Relaxed point defects in Co2Sn3Se3 (R-3)

Each is one defect in a periodic cell, named by the atoms that it adds and removes. Nearby atoms may have rearranged, and its site needn't be the most stable one. Unless it was free, the lattice is the bulk crystal's, which may come from another functional.

Co in place of one Sn atom (Co17Se24Sn23, charge +2, atomic moments summing to 3 μB), loosely relaxed in r2SCAN:
64
Lattice="6.1776 -3.5666 10.0518 -6.1776 -3.5666 10.0518 0 -7.1333 -10.0518" pbc="T T T"
Co -0.026 -7.152 -6.422
Sn -2.015 -7.205 -4.917
Sn 0.945 -5.372 -4.933
Se 2.837 -7.786 -3.472
Se -2.126 -9.437 -3.424
Se -0.959 -4.158 -3.436
Se 0.961 -10.095 -1.554
Se 2.079 -4.802 -1.571
Se -3.061 -6.485 -1.55
Co -3.149 -8.882 -1.364
Co 3.042 -8.94 -1.416
Co 0.038 -3.553 -1.389
Sn -0.991 -8.917 -0.082
Sn 2.018 -7.079 -0.084
Sn -1.059 -5.4 -0.084
Sn 3.18 -10.069 0.866
Sn -4.156 -8.417 0.907
Sn 0.97 -2.915 0.865
Co -0.008 -7.14 1.375
Se 1.141 -8.88 2.535
Se 5.014 -8.938 2.504
Se -2.075 -7.26 2.544
Se 0.939 -5.281 2.529
Se -0.938 -1.867 2.505
Se -4.063 -10.632 2.584
Co 0.025 -10.701 3.631
Co -3.085 -5.37 3.637
Co 3.067 -5.343 3.619
Sn -2.032 -9.436 4.193
Sn 2.976 -7.754 4.184
Sn -0.932 -4.16 4.155
Co 1.536 -1.822 4.953
Sn 0.979 -10.059 5.884
Sn -3.01 -6.532 5.874
Sn 2.047 -4.75 5.851
Co -3.107 -8.97 6.432
Co 3.112 -8.891 6.432
Co -0.037 -3.451 6.408
Se -0.976 -9.048 7.516
Se 2.125 -6.979 7.514
Se -1.174 -5.328 7.529
Se 4.077 -3.677 7.529
Se 0.92 -12.404 7.551
Se -5.037 -5.304 7.554
Co -0.001 -7.12 8.559
Sn -0.979 -11.389 9.194
Sn 4.175 -5.82 9.196
Sn -3.249 -4.157 9.231
Sn 1.068 -8.874 10.124
Sn -2.042 -7.192 10.113
Sn 0.978 -5.333 10.127
Co -0.039 -10.694 11.439
Co 3.11 -5.38 11.435
Co -3.062 -5.339 11.434
Se -2.089 -9.46 11.611
Se 3.046 -7.775 11.62
Se -0.964 -4.164 11.619
Se 0.974 -10.119 13.506
Se -3.022 -6.539 13.478
Se 2.085 -4.808 13.504
Sn -1.024 -5.452 14.921
Sn -0.972 -8.951 14.983
Sn 2.03 -7.079 14.988
Co -0.013 -7.14 16.442

Co in place of one Se atom (Co17Se23Sn24, charge +1, atomic moments summing to 2.1 μB), relaxed in r2SCAN:
64
Lattice="6.1776 -3.5666 10.0518 -6.1776 -3.5666 10.0518 0 -7.1333 -10.0518" pbc="T T T"
Co -0.008 -7.121 -6.401
Sn 1.047 -8.863 -4.943
Sn -2.012 -7.179 -4.919
Sn 0.969 -5.334 -4.941
Se 3.042 -7.765 -3.469
Se -2.087 -9.452 -3.445
Se 0.969 -10.106 -1.596
Se -3.039 -6.484 -1.575
Se 2.093 -4.847 -1.561
Co -3.098 -8.88 -1.376
Co 3.092 -8.945 -1.416
Co 0.051 -3.575 -1.393
Sn -0.943 -8.944 -0.062
Sn -1.055 -5.4 -0.083
Sn 2.061 -7.158 0.01
Sn 3.286 -10.13 0.771
Sn -4.164 -8.42 0.854
Sn 0.976 -2.898 0.854
Co -0.009 -7.146 1.441
Se -4.083 -10.573 2.505
Co 1.103 -8.959 2.451
Se 5.021 -8.968 2.469
Se -2.135 -7.236 2.53
Se 0.913 -5.275 2.546
Se -0.93 -1.868 2.498
Se 2.098 -11.87 3.427
Co 0.032 -10.693 3.632
Co -3.13 -5.356 3.635
Co 3.058 -5.332 3.633
Sn 2.901 -7.779 4.116
Sn -2.015 -9.387 4.153
Sn -0.987 -4.231 4.174
Sn 0.961 -10.003 5.858
Sn -3.004 -6.508 5.881
Sn 2.009 -4.859 5.869
Co -3.064 -8.944 6.417
Co 3.106 -8.88 6.423
Co -0.039 -3.568 6.407
Se 5.202 -7.708 6.581
Se -0.937 -8.986 7.514
Se 2.09 -7.005 7.534
Se -1.148 -5.391 7.512
Se 4.083 -3.702 7.512
Se 0.953 -12.406 7.563
Se -5.021 -5.312 7.553
Co 0 -7.134 8.682
Sn -0.95 -11.349 9.166
Sn 4.163 -5.863 9.17
Sn -3.172 -4.18 9.198
Sn 1.054 -8.866 10.14
Sn -2.03 -7.187 10.138
Sn 0.993 -5.356 10.127
Co -0.046 -10.707 11.433
Co 3.131 -5.38 11.421
Co -3.065 -5.317 11.446
Se -2.089 -9.45 11.627
Se 3.057 -7.777 11.61
Se -0.926 -4.148 11.625
Se 0.943 -10.101 13.496
Se -3.051 -6.48 13.514
Sn -0.986 -8.914 14.981
Sn 2.013 -7.05 14.979
Sn -1.061 -5.394 15.014
Co 0.002 -7.136 16.456

Co in place of one Se atom (Co17Se23Sn24, charge +3), loosely relaxed in r2SCAN:
64
Lattice="6.1776 -3.5666 10.0518 -6.1776 -3.5666 10.0518 0 -7.1333 -10.0518" pbc="T T T"
Co 0.004 -7.128 -6.435
Sn -2.049 -7.187 -4.953
Sn 1.019 -8.844 -4.911
Sn 0.974 -5.357 -4.931
Se -2.106 -9.471 -3.46
Se 3.049 -7.772 -3.464
Se 0.965 -10.138 -1.576
Se -3.057 -6.48 -1.599
Se 2.063 -4.822 -1.573
Co 3.053 -8.965 -1.424
Co -3.127 -8.872 -1.404
Co 0.034 -3.57 -1.428
Sn -0.964 -8.928 -0.102
Sn -1.055 -5.403 -0.117
Sn 2.107 -7.048 -0.037
Sn 3.179 -10.117 0.817
Sn 0.978 -2.862 0.81
Sn -4.136 -8.379 0.872
Co -0.001 -7.125 1.397
Co 4.044 -6.132 1.609
Se 0.997 -5.229 2.427
Se -4.077 -10.568 2.515
Se 5.001 -8.955 2.481
Se 1.142 -8.883 2.513
Se -2.077 -7.247 2.514
Se -0.938 -1.857 2.475
Se -5.163 -6.558 3.46
Co 3.143 -5.23 3.466
Co 0.051 -10.694 3.629
Co -3.105 -5.39 3.626
Sn 3.02 -7.708 4.063
Sn -0.951 -4.24 4.139
Sn -2.012 -9.416 4.162
Sn 0.956 -10.03 5.898
Sn -2.99 -6.513 5.903
Sn 2.046 -4.831 5.879
Co -3.067 -8.95 6.425
Co 3.097 -8.851 6.391
Co -0.059 -3.582 6.416
Se 5.195 -7.69 6.563
Se -0.955 -8.978 7.526
Se 2.061 -7.008 7.527
Se 4.089 -3.686 7.519
Se 0.911 -12.383 7.589
Se -1.162 -5.39 7.56
Se -5.025 -5.304 7.563
Co -0.016 -7.134 8.678
Sn -1.052 -11.267 9.22
Sn 4.137 -5.867 9.171
Sn -3.157 -4.198 9.198
Sn 1.042 -8.831 10.161
Sn 0.959 -5.357 10.151
Sn -2.035 -7.418 10.328
Co 3.116 -5.392 11.444
Co -0.109 -10.634 11.514
Co -3.066 -5.324 11.463
Se 3.047 -7.777 11.623
Se -0.965 -4.182 11.639
Se 2.093 -4.813 13.493
Se -3.084 -6.423 13.561
Sn -0.945 -8.897 14.961
Sn 2.04 -7.069 15.001
Sn -1.046 -5.382 15.011
Co 0 -7.12 16.472

Co in place of one Se atom (Co17Se23Sn24, charge -1, atomic moments summing to 2.2 μB), loosely relaxed in r2SCAN:
64
Lattice="6.1776 -3.5666 10.0518 -6.1776 -3.5666 10.0518 0 -7.1333 -10.0518" pbc="T T T"
Co 0.014 -7.127 -6.401
Sn 1.066 -8.861 -4.942
Sn -2.008 -7.152 -4.938
Sn 0.982 -5.342 -4.938
Se -2.076 -9.435 -3.45
Se 3.05 -7.783 -3.467
Se 0.976 -10.104 -1.6
Se -3.056 -6.464 -1.583
Se 2.094 -4.833 -1.553
Co 3.086 -8.957 -1.408
Co -3.083 -8.874 -1.374
Co 0.043 -3.556 -1.393
Sn -0.927 -8.924 -0.059
Sn -1.054 -5.401 -0.117
Sn 2.069 -7.166 0.005
Sn 0.976 -2.88 0.846
Sn 3.098 -10.044 0.909
Sn -4.145 -8.414 0.86
Co 0.024 -7.116 1.425
Co 0.996 -9.007 2.379
Se -4.064 -10.57 2.509
Se 5.029 -8.964 2.474
Se -2.1 -7.248 2.535
Se 0.921 -5.24 2.522
Se -0.934 -1.853 2.485
Se 2.106 -11.891 3.448
Co -3.111 -5.366 3.645
Co 3.043 -5.335 3.626
Co 0.051 -10.725 3.665
Sn 2.767 -7.831 4.003
Sn -1.959 -9.39 4.191
Sn -0.981 -4.213 4.169
Sn 0.967 -9.98 5.837
Sn -3.004 -6.513 5.889
Sn 2.02 -4.865 5.864
Co -3.061 -8.943 6.422
Co 3.104 -8.875 6.403
Co -0.03 -3.565 6.401
Se 5.203 -7.709 6.577
Se -0.933 -9.003 7.523
Se 2.093 -7.004 7.52
Se -1.14 -5.389 7.507
Se 4.09 -3.7 7.527
Se 0.948 -12.425 7.569
Se -5.021 -5.305 7.559
Co 0.004 -7.132 8.676
Sn -0.952 -11.404 9.2
Sn 4.165 -5.829 9.196
Sn -3.163 -4.172 9.196
Sn 1.056 -8.872 10.129
Sn -2.022 -7.185 10.137
Sn 0.999 -5.358 10.127
Co -0.027 -10.702 11.435
Co 3.116 -5.385 11.434
Co -3.055 -5.312 11.438
Se -2.078 -9.448 11.634
Se 3.057 -7.79 11.611
Se -0.9 -4.14 11.653
Se 0.957 -10.1 13.501
Se -3.051 -6.489 13.507
Sn -1.011 -8.938 14.988
Sn 2.019 -7.061 14.983
Sn -1.052 -5.419 15.002
Co 0.002 -7.153 16.45

Co in place of one Se atom (Co17Se23Sn24, charge -3, atomic moments summing to 4.1 μB), relaxed in r2SCAN:
64
Lattice="6.1776 -3.5666 10.0518 -6.1776 -3.5666 10.0518 0 -7.1333 -10.0518" pbc="T T T"
Co 0.031 -7.134 -6.396
Sn -2.012 -7.135 -4.952
Sn 1.074 -8.861 -4.94
Sn 0.996 -5.344 -4.944
Se -2.068 -9.426 -3.451
Se 3.045 -7.78 -3.468
Se -0.956 -4.15 -3.473
Se 0.982 -10.11 -1.592
Se -3.077 -6.463 -1.563
Se 2.096 -4.838 -1.548
Co 3.095 -8.967 -1.41
Co -3.078 -8.884 -1.363
Co 0.045 -3.543 -1.402
Sn -1.058 -5.388 -0.123
Sn -0.929 -8.944 -0.034
Sn 2.04 -7.204 0.022
Sn -4.143 -8.408 0.856
Sn 0.972 -2.906 0.85
Sn 3.035 -10.005 0.959
Co -0.032 -7.104 1.409
Co 0.994 -8.979 2.377
Se -4.06 -10.576 2.498
Se 5.064 -8.972 2.468
Se -2.12 -7.243 2.533
Se 0.927 -5.257 2.53
Se -0.936 -1.85 2.483
Se 2.094 -11.895 3.439
Co 3.058 -5.321 3.633
Co 0.02 -10.747 3.653
Co -3.112 -5.356 3.654
Sn 2.744 -7.838 3.985
Sn -1.951 -9.386 4.184
Sn -0.975 -4.211 4.166
Sn 0.979 -9.944 5.783
Sn -2.998 -6.509 5.886
Sn 2.029 -4.863 5.861
Co -3.051 -8.934 6.416
Co 3.123 -8.859 6.394
Co -0.023 -3.567 6.402
Se -0.921 -9.006 7.516
Se 2.103 -6.996 7.519
Se -1.137 -5.389 7.509
Se 4.092 -3.699 7.528
Se 0.949 -12.427 7.577
Se -5.006 -5.3 7.56
Co 0.007 -7.13 8.676
Sn -0.957 -11.425 9.212
Sn 4.177 -5.819 9.205
Sn -3.16 -4.175 9.2
Sn 1.056 -8.874 10.127
Sn -2.024 -7.197 10.134
Sn 1.009 -5.361 10.13
Co -0.021 -10.698 11.431
Co 3.127 -5.381 11.426
Co -3.065 -5.327 11.429
Se -2.08 -9.457 11.642
Se 3.041 -7.784 11.621
Se -0.906 -4.163 11.639
Se 0.961 -10.095 13.501
Se -3.054 -6.479 13.507
Sn -1.011 -8.945 14.994
Sn 2.012 -7.054 14.984
Sn -1.046 -5.419 15.011
Co 0.003 -7.158 16.458

Co in place of one Se atom (Co17Se23Sn24, charge +2, atomic moments summing to 3.2 μB), loosely relaxed in r2SCAN:
64
Lattice="6.1776 -3.5666 10.0518 -6.1776 -3.5666 10.0518 0 -7.1333 -10.0518" pbc="T T T"
Co -0.008 -7.114 -6.394
Sn 1.013 -8.836 -4.907
Sn -2.05 -7.17 -4.948
Sn 0.983 -5.364 -4.907
Se -2.102 -9.453 -3.459
Se 3.064 -7.783 -3.472
Se -0.97 -4.146 -3.465
Se 0.961 -10.127 -1.585
Se -3.065 -6.479 -1.593
Se 2.083 -4.827 -1.57
Co 3.069 -8.967 -1.417
Co -3.138 -8.884 -1.403
Co 0.036 -3.557 -1.406
Sn 1.917 -7.138 -0.201
Sn -0.987 -8.935 -0.104
Sn -1.077 -5.39 -0.113
Sn 3.188 -10.102 0.829
Sn 0.956 -2.872 0.837
Sn -4.122 -8.412 0.864
Co -0.015 -7.13 1.349
Co 4.019 -6.123 1.6
Se 0.984 -5.241 2.437
Se -4.094 -10.561 2.511
Se 1.139 -8.877 2.512
Se 4.998 -8.93 2.481
Se -2.084 -7.254 2.499
Se -0.936 -1.861 2.5
Se -5.146 -6.558 3.476
Co 0.043 -10.687 3.627
Co -3.081 -5.387 3.632
Co 3.101 -5.238 3.551
Sn 2.985 -7.719 4.117
Sn -0.933 -4.237 4.142
Sn -2.015 -9.412 4.17
Sn 0.961 -10.025 5.881
Sn -2.975 -6.52 5.898
Sn 2.036 -4.828 5.924
Co -3.05 -8.946 6.427
Co 3.091 -8.855 6.393
Co -0.058 -3.575 6.409
Se -0.932 -8.991 7.526
Se 2.077 -7.008 7.533
Se -1.158 -5.39 7.55
Se 4.103 -3.697 7.523
Se 0.916 -12.378 7.574
Se -5.015 -5.311 7.555
Co 0.004 -7.128 8.68
Sn -1.026 -11.295 9.225
Sn 4.152 -5.86 9.187
Sn -3.178 -4.194 9.189
Sn 1.052 -8.848 10.155
Sn -2.014 -7.293 10.246
Sn 0.971 -5.349 10.153
Co 3.121 -5.38 11.44
Co -0.04 -10.667 11.503
Co -3.074 -5.32 11.452
Se 3.053 -7.774 11.623
Se -0.963 -4.165 11.629
Se 2.094 -4.809 13.498
Se -3.073 -6.431 13.558
Sn -0.938 -8.913 14.976
Sn 2.056 -7.069 14.997
Sn -1.034 -5.383 14.999
Co 0.011 -7.119 16.462

Co in place of one Se atom (Co17Se23Sn24, charge -2, atomic moments summing to 3.1 μB), relaxed in r2SCAN:
64
Lattice="6.1776 -3.5666 10.0518 -6.1776 -3.5666 10.0518 0 -7.1333 -10.0518" pbc="T T T"
Co 0.035 -7.136 -6.396
Sn 1.074 -8.867 -4.938
Sn -2.005 -7.145 -4.947
Sn 0.991 -5.344 -4.938
Se 3.049 -7.78 -3.459
Se -0.964 -4.15 -3.47
Se -2.074 -9.432 -3.448
Se 0.975 -10.106 -1.595
Se -3.075 -6.463 -1.588
Se 2.089 -4.835 -1.553
Co 3.08 -8.952 -1.396
Co -3.082 -8.881 -1.368
Co 0.04 -3.542 -1.402
Sn -1.058 -5.39 -0.13
Sn -0.931 -8.944 -0.038
Sn 2.04 -7.173 0.021
Sn 0.974 -2.898 0.847
Sn 3.101 -10.019 0.947
Sn -4.143 -8.411 0.856
Co -0.029 -7.107 1.415
Co 1.002 -8.99 2.356
Se -4.056 -10.573 2.503
Se 5.079 -8.972 2.471
Se -2.127 -7.243 2.529
Se 0.927 -5.257 2.537
Se -0.933 -1.853 2.486
Se 2.093 -11.888 3.447
Co -3.116 -5.356 3.648
Co 3.05 -5.33 3.633
Co 0.03 -10.735 3.656
Sn 2.796 -7.858 3.96
Sn -1.952 -9.382 4.185
Sn -0.979 -4.214 4.166
Sn 0.967 -9.959 5.808
Sn -3.001 -6.508 5.886
Sn 2.023 -4.867 5.863
Co -3.056 -8.938 6.42
Co 3.109 -8.864 6.384
Co -0.027 -3.569 6.402
Se -0.93 -9.005 7.524
Se 2.097 -7.004 7.515
Se -1.138 -5.392 7.509
Se 4.087 -3.695 7.534
Se 0.946 -12.422 7.57
Se -5.01 -5.299 7.56
Co 0.006 -7.133 8.678
Sn -0.955 -11.403 9.205
Sn 4.165 -5.829 9.201
Sn -3.164 -4.175 9.203
Sn 1.059 -8.869 10.13
Sn -2.023 -7.193 10.138
Sn 1.003 -5.357 10.129
Co -0.019 -10.697 11.431
Co 3.118 -5.372 11.435
Co -3.062 -5.329 11.436
Se -2.077 -9.452 11.641
Se 3.044 -7.777 11.616
Se -0.908 -4.164 11.643
Se 0.959 -10.096 13.502
Se -3.051 -6.49 13.512
Sn -1.014 -8.947 14.995
Sn 2.012 -7.059 14.985
Sn -1.049 -5.416 15.01
Co -0.001 -7.155 16.454

Sn in place of one Co atom (Co15Se24Sn25, charge +1), relaxed in r2SCAN:
64
Lattice="6.1776 -3.5666 10.0518 -6.1776 -3.5666 10.0518 0 -7.1333 -10.0518" pbc="T T T"
Co 0.027 -7.129 -6.354
Sn 1.072 -8.873 -4.899
Sn -1.984 -7.17 -4.871
Sn 1.014 -5.358 -4.929
Se 3.076 -7.782 -3.458
Se -0.947 -4.18 -3.493
Se -2.086 -9.47 -3.446
Se 0.95 -10.085 -1.584
Se -3.067 -6.477 -1.57
Se 2.119 -4.817 -1.606
Co 0.08 -3.609 -1.453
Co -3.133 -8.886 -1.392
Co 3.071 -8.9 -1.394
Sn -1.002 -8.894 -0.101
Sn 2.013 -7.032 -0.116
Sn -1.025 -5.43 -0.135
Sn 0.966 -2.927 0.821
Sn 3.21 -9.734 0.919
Sn -4.163 -8.416 0.858
Co 0 -7.138 1.36
Se -1.033 -11.251 1.587
Se -3.088 -4.442 1.603
Se -4.09 -10.564 2.521
Se -2.077 -7.31 2.524
Se 0.934 -5.279 2.512
Se 1.142 -8.853 2.557
Se 5.063 -8.893 2.564
Se -0.739 -1.962 2.693
Se -5.201 -6.563 3.453
Co 3.061 -5.313 3.624
Se 2.039 -11.924 3.714
Co 0.034 -10.694 3.658
Co -3.085 -5.449 3.671
Sn -2.017 -9.436 4.182
Sn 2.99 -7.722 4.196
Sn -0.938 -4.328 4.225
Sn 0.966 -10.03 5.9
Sn -2.988 -6.56 5.896
Sn 2.018 -4.834 5.854
Co -3.042 -8.966 6.42
Co 3.102 -8.884 6.415
Co -0.034 -3.586 6.431
Se 0.933 -12.407 7.538
Se -0.945 -9.009 7.513
Se 2.053 -7.019 7.488
Se -1.177 -5.39 7.51
Se -5.02 -5.326 7.539
Se 4.079 -3.672 7.491
Co -0.048 -7.146 8.648
Sn 4.206 -5.928 8.869
Sn -0.945 -11.337 9.163
Sn -3.228 -4.172 9.202
Sn 0.689 -5.251 10.013
Sn 1.026 -8.854 10.129
Sn -2.064 -7.193 10.133
Sn 3.128 -5.315 11.347
Co -0.026 -10.687 11.437
Co -3.11 -5.317 11.437
Se -2.087 -9.448 11.62
Se -3.063 -6.475 13.504
Sn -0.965 -8.909 14.943
Sn 2.04 -7.146 15.025
Sn -1.07 -5.405 14.982
Co -0.004 -7.145 16.432

Sn in place of one Co atom (Co15Se24Sn25, charge +3), relaxed in r2SCAN:
64
Lattice="6.1776 -3.5666 10.0518 -6.1776 -3.5666 10.0518 0 -7.1333 -10.0518" pbc="T T T"
Co 0.027 -7.126 -6.363
Sn 1.075 -8.87 -4.896
Sn -1.967 -7.159 -4.861
Sn 1.017 -5.353 -4.936
Se -0.96 -4.176 -3.479
Se -2.095 -9.46 -3.449
Se 3.056 -7.774 -3.45
Se 0.948 -10.08 -1.582
Se -3.063 -6.48 -1.566
Se 2.099 -4.804 -1.6
Co -3.135 -8.878 -1.39
Co 3.073 -8.904 -1.395
Co 0.071 -3.593 -1.401
Sn -1.001 -8.898 -0.095
Sn 2.011 -7.033 -0.114
Sn -1.017 -5.447 -0.128
Sn 0.992 -2.929 0.844
Sn 3.268 -9.729 0.914
Sn -4.159 -8.414 0.866
Co 0.011 -7.15 1.369
Se -1.007 -11.262 1.598
Se -3.068 -4.459 1.584
Se -4.073 -10.564 2.528
Se 1.148 -8.866 2.549
Se -2.065 -7.308 2.53
Se 0.94 -5.281 2.517
Se 5.075 -8.87 2.571
Se -0.717 -1.953 2.698
Se -5.196 -6.559 3.458
Co 0.034 -10.709 3.638
Co 3.064 -5.313 3.622
Se 2.004 -11.917 3.676
Co -3.086 -5.442 3.668
Sn -2.02 -9.429 4.183
Sn 2.991 -7.727 4.191
Sn -0.938 -4.335 4.231
Sn 2.002 -4.816 5.832
Sn 0.957 -10.035 5.91
Sn -2.994 -6.558 5.898
Co -3.055 -8.962 6.424
Co 3.094 -8.885 6.423
Co -0.042 -3.576 6.436
Se 2.001 -7.044 7.449
Se 0.936 -12.403 7.545
Se -0.965 -9.015 7.511
Se -1.183 -5.375 7.514
Se 4.07 -3.634 7.503
Se -5.02 -5.323 7.56
Co -0.051 -7.163 8.613
Sn 4.134 -5.964 8.742
Sn -0.939 -11.329 9.162
Sn -3.223 -4.162 9.208
Sn 0.704 -5.269 9.953
Sn 1.038 -8.862 10.111
Sn -2.061 -7.205 10.125
Co -0.026 -10.676 11.442
Co -3.069 -5.311 11.441
Sn 3.14 -5.336 11.434
Se -2.091 -9.447 11.617
Se -3.059 -6.476 13.508
Sn -0.961 -8.906 14.941
Sn 2.033 -7.163 15.04
Sn -1.083 -5.412 14.989
Co -0.016 -7.147 16.46

Sn in place of one Co atom (Co15Se24Sn25, charge +2, atomic moments summing to 0.9 μB), relaxed in r2SCAN:
64
Lattice="6.1776 -3.5666 10.0518 -6.1776 -3.5666 10.0518 0 -7.1333 -10.0518" pbc="T T T"
Co 0.027 -7.128 -6.359
Sn 1.073 -8.872 -4.898
Sn -1.973 -7.163 -4.864
Sn 1.013 -5.355 -4.931
Se 3.065 -7.778 -3.453
Se -0.953 -4.176 -3.486
Se -2.091 -9.465 -3.447
Se 0.949 -10.086 -1.582
Se -3.064 -6.478 -1.567
Se 2.109 -4.812 -1.604
Co -3.134 -8.882 -1.391
Co 3.072 -8.905 -1.395
Co 0.074 -3.6 -1.427
Sn -1.001 -8.897 -0.099
Sn 2.013 -7.032 -0.116
Sn -1.019 -5.439 -0.132
Sn 0.978 -2.928 0.832
Sn 3.244 -9.733 0.916
Sn -4.161 -8.415 0.862
Co 0.007 -7.145 1.363
Se -1.022 -11.256 1.592
Se -3.077 -4.453 1.591
Se -4.082 -10.565 2.524
Se -2.07 -7.31 2.526
Se 0.937 -5.281 2.514
Se 1.147 -8.861 2.551
Se 5.07 -8.882 2.568
Se -0.73 -1.957 2.695
Se -5.199 -6.561 3.454
Co 0.036 -10.701 3.646
Co 3.062 -5.314 3.622
Se 2.021 -11.914 3.699
Co -3.086 -5.445 3.668
Sn -2.02 -9.434 4.182
Sn 2.991 -7.725 4.195
Sn -0.938 -4.332 4.227
Sn 2.01 -4.827 5.843
Sn 0.964 -10.03 5.907
Sn -2.992 -6.559 5.896
Co -3.048 -8.965 6.421
Co 3.1 -8.883 6.42
Co -0.038 -3.582 6.433
Se 0.935 -12.405 7.541
Se -0.955 -9.011 7.511
Se 2.033 -7.027 7.473
Se -1.18 -5.384 7.51
Se -5.021 -5.322 7.549
Se 4.074 -3.654 7.494
Co -0.049 -7.154 8.631
Sn 4.169 -5.937 8.817
Sn -0.941 -11.334 9.161
Sn -3.226 -4.167 9.204
Sn 0.696 -5.264 9.987
Sn 1.031 -8.858 10.119
Sn -2.063 -7.199 10.128
Co -0.026 -10.682 11.438
Co -3.091 -5.314 11.439
Sn 3.128 -5.329 11.396
Se -2.089 -9.448 11.618
Se -3.062 -6.476 13.505
Sn -0.964 -8.908 14.942
Sn 2.037 -7.155 15.031
Sn -1.078 -5.408 14.984
Co -0.01 -7.144 16.442

Sn in place of one Co atom (Co15Se24Sn25, charge +4, atomic moments summing to 0.9 μB), relaxed in r2SCAN:
64
Lattice="6.1776 -3.5666 10.0518 -6.1776 -3.5666 10.0518 0 -7.1333 -10.0518" pbc="T T T"
Co 0.025 -7.13 -6.368
Sn 1.085 -8.866 -4.892
Sn 1.021 -5.355 -4.933
Sn -1.961 -7.163 -4.849
Se -0.954 -4.179 -3.481
Se -2.098 -9.464 -3.448
Se 3.063 -7.769 -3.445
Se 0.943 -10.052 -1.602
Se -3.065 -6.484 -1.561
Se 2.106 -4.803 -1.601
Co -3.138 -8.879 -1.392
Co 3.068 -8.925 -1.391
Co 0.082 -3.595 -1.407
Sn -1.012 -8.885 -0.094
Sn 2.013 -7.016 -0.111
Sn -1.007 -5.45 -0.142
Sn 1.005 -2.929 0.833
Sn 3.21 -9.706 0.931
Sn -4.163 -8.426 0.866
Co 0.008 -7.144 1.372
Se -1.008 -11.252 1.608
Se -3.08 -4.473 1.579
Se -4.065 -10.567 2.53
Se -2.071 -7.305 2.525
Se 0.94 -5.272 2.516
Se 1.13 -8.85 2.566
Se 5.079 -8.899 2.568
Se -0.722 -1.923 2.668
Se -5.2 -6.569 3.458
Co 0.037 -10.697 3.642
Co 3.062 -5.315 3.62
Se 2.009 -11.907 3.673
Co -3.092 -5.434 3.664
Sn -2.019 -9.422 4.187
Sn 2.992 -7.727 4.201
Sn -0.942 -4.337 4.229
Sn 2.004 -4.821 5.83
Sn 0.959 -10.034 5.92
Sn -3.001 -6.558 5.894
Co -3.05 -8.96 6.427
Co 3.1 -8.887 6.43
Co -0.038 -3.572 6.432
Se 0.936 -12.407 7.545
Se -0.963 -9.01 7.52
Se 2.017 -7.044 7.458
Se -1.176 -5.377 7.507
Se 4.072 -3.637 7.488
Se -5.015 -5.323 7.555
Co -0.03 -7.162 8.628
Sn 4.153 -5.961 8.728
Sn -0.938 -11.346 9.161
Sn -3.222 -4.164 9.208
Sn 0.665 -5.213 9.923
Sn 1.028 -8.883 10.11
Sn -2.05 -7.213 10.135
Co -0.036 -10.698 11.447
Sn 3.136 -5.394 11.448
Co -3.056 -5.313 11.445
Se -2.094 -9.458 11.622
Se -3.058 -6.478 13.511
Sn -0.959 -8.907 14.936
Sn 2.035 -7.156 15.045
Sn -1.077 -5.41 14.987
Co -0.014 -7.148 16.458

Sn in place of one Se atom (Co16Se23Sn25, charge +2), relaxed in r2SCAN:
64
Lattice="6.1776 -3.5666 10.0518 -6.1776 -3.5666 10.0518 0 -7.1333 -10.0518" pbc="T T T"
Co 0.015 -7.106 -6.4
Sn 1.052 -8.85 -4.928
Sn -2.019 -7.151 -4.947
Sn 0.989 -5.345 -4.915
Se -2.08 -9.439 -3.459
Se -0.954 -4.14 -3.437
Se 0.969 -10.122 -1.577
Se -3.016 -6.483 -1.594
Se 2.104 -4.804 -1.561
Co -3.099 -8.874 -1.409
Co 3.073 -8.938 -1.401
Co 0.051 -3.543 -1.382
Sn 1.818 -7.168 -0.29
Sn -0.976 -8.947 -0.08
Sn -1.072 -5.365 -0.081
Sn 3.204 -10.072 0.858
Sn -4.051 -8.434 0.878
Sn 0.958 -2.869 0.877
Co 0.007 -7.119 1.36
Se -4.059 -10.557 2.541
Se 1.165 -8.862 2.526
Se 5.065 -8.931 2.456
Se -2.058 -7.246 2.525
Se 0.962 -5.236 2.495
Se -0.931 -1.845 2.519
Se -5.185 -6.542 3.443
Se 2.113 -11.923 3.465
Co 0.059 -10.684 3.636
Co -3.094 -5.372 3.633
Co 3.004 -5.24 3.708
Sn -1.987 -9.403 4.185
Sn 2.92 -7.69 4.203
Sn -0.951 -4.225 4.165
Sn 0.975 -10.033 5.899
Sn -2.983 -6.52 5.872
Sn 2.039 -4.828 5.98
Co -3.044 -8.937 6.426
Co 3.111 -8.859 6.415
Co -0.045 -3.558 6.432
Se -3.106 -11.34 6.584
Se -0.92 -9.002 7.542
Se -1.13 -5.406 7.501
Se 0.949 -12.387 7.555
Se 2.13 -6.993 7.585
Se -5.021 -5.296 7.568
Se 4.108 -3.663 7.572
Co 0.04 -7.128 8.661
Sn -0.97 -11.342 9.214
Sn 4.184 -5.824 9.219
Sn -3.231 -4.146 9.201
Sn -2.029 -6.996 10.033
Sn 1.099 -8.889 10.116
Sn 1.008 -5.353 10.163
Co 0.094 -10.77 11.41
Co 3.139 -5.366 11.456
Co -3.084 -5.279 11.46
Se 3.057 -7.765 11.626
Se -0.946 -4.158 11.646
Sn -1.772 -9.389 11.93
Se -3.076 -6.434 13.554
Sn 2.047 -7.067 14.996
Sn -1.032 -5.384 14.995
Sn -0.987 -8.905 15.054
Co 0.012 -7.115 16.466
